Relaxed crystal structures

ScSbSe3 (R3m), relaxed in optB86b-vdW:
{"group": "R3m", "cell": {"a": 3.936, "c": 28.379}, "sites": [["Sc", "3a", 0, 0, 0], ["Sb", "3a", 0, 0, 0.2021], ["Se", "3a", 0, 0, 0.3809], ["Se", "3a", 0, 0, 0.6079], ["Se", "3a", 0, 0, 0.8134]]}

ScSbS3 (P21/m), relaxed in optB86b-vdW:
{"group": "P2_1/m", "cell": {"a": 6.791, "b": 3.749, "c": 9.092, "beta": 90.34}, "sites": [["Sc", "2e", 0.068, 0.25, 0.1791], ["Sb", "2e", 0.4206, 0.25, 0.8007], ["S", "2e", 0.0906, 0.25, 0.6689], ["S", "2e", 0.398, 0.25, 0.339], ["S", "2e", 0.7843, 0.25, 0.9887]]}

ScSbS3 (R3m), relaxed in optB86b-vdW:
{"group": "R3m", "cell": {"a": 3.792, "c": 27.179}, "sites": [["Sc", "3a", 0, 0, 0], ["Sb", "3a", 0, 0, 0.2022], ["S", "3a", 0, 0, 0.378], ["S", "3a", 0, 0, 0.6075], ["S", "3a", 0, 0, 0.8151]]}

ScZrSe6 (Pm), relaxed in optB86b-vdW:
{"group": "Pm", "cell": {"a": 5.449, "b": 3.62, "c": 9.663, "beta": 96.95}, "sites": [["Sc", "1a", 0.285, 0, 0.654], ["Zr", "1b", 0.7193, 0.5, 0.3476], ["Se", "1a", 0.7668, 0, 0.5608], ["Se", "1b", 0.2388, 0.5, 0.4427], ["Se", "1a", 0.4577, 0, 0.1775], ["Se", "1a", 0.8958, 0, 0.1704], ["Se", "1b", 0.5482, 0.5, 0.8323], ["Se", "1b", 0.1207, 0.5, 0.8466]]}

InSbSe (Pm), relaxed in optB86b-vdW:
{"group": "Pm", "cell": {"a": 6.834, "b": 4.092, "c": 7.491, "beta": 107.36}, "sites": [["In", "1a", 0, 0, 0], ["In", "1b", 0.4644, 0.5, 0.0225], ["Sb", "1a", 0.2027, 0, 0.3934], ["Sb", "1b", 0.5031, 0.5, 0.4088], ["Se", "1a", 0.5933, 0, 0.8582], ["Se", "1b", 0.0764, 0.5, 0.7989]]}

ScSe2S (Cmcm), relaxed in optB86b-vdW:
{"group": "Cmcm", "cell": {"a": 3.742, "b": 22.768, "c": 3.768}, "sites": [["Sc", "4c", 0, 0.178, 0.25], ["Se", "4c", 0, 0.5769, 0.25], ["Se", "4c", 0, 0.9231, 0.25], ["S", "4c", 0, 0.293, 0.25]]}

InSbSe (R-3m), relaxed in optB86b-vdW:
{"group": "R-3m", "cell": {"a": 4.109, "c": 39.307}, "sites": [["Sb", "6c", 0, 0, 0.6885], ["In", "6c", 0, 0, 0.7658], ["Se", "6c", 0, 0, 0.1317]]}

ScSbS3 (C2/m), relaxed in optB86b-vdW:
{"group": "C2/m", "cell": {"a": 18.105, "b": 3.746, "c": 6.787, "beta": 95.62}, "sites": [["Sc", "4i", 0.3401, 0, 0.9567], ["Sb", "4i", 0.149, 0, 0.5505], ["S", "4i", 0.0828, 0, 0.8639], ["S", "4i", 0.4215, 0, 0.6506], ["S", "4i", 0.2444, 0, 0.2147]]}
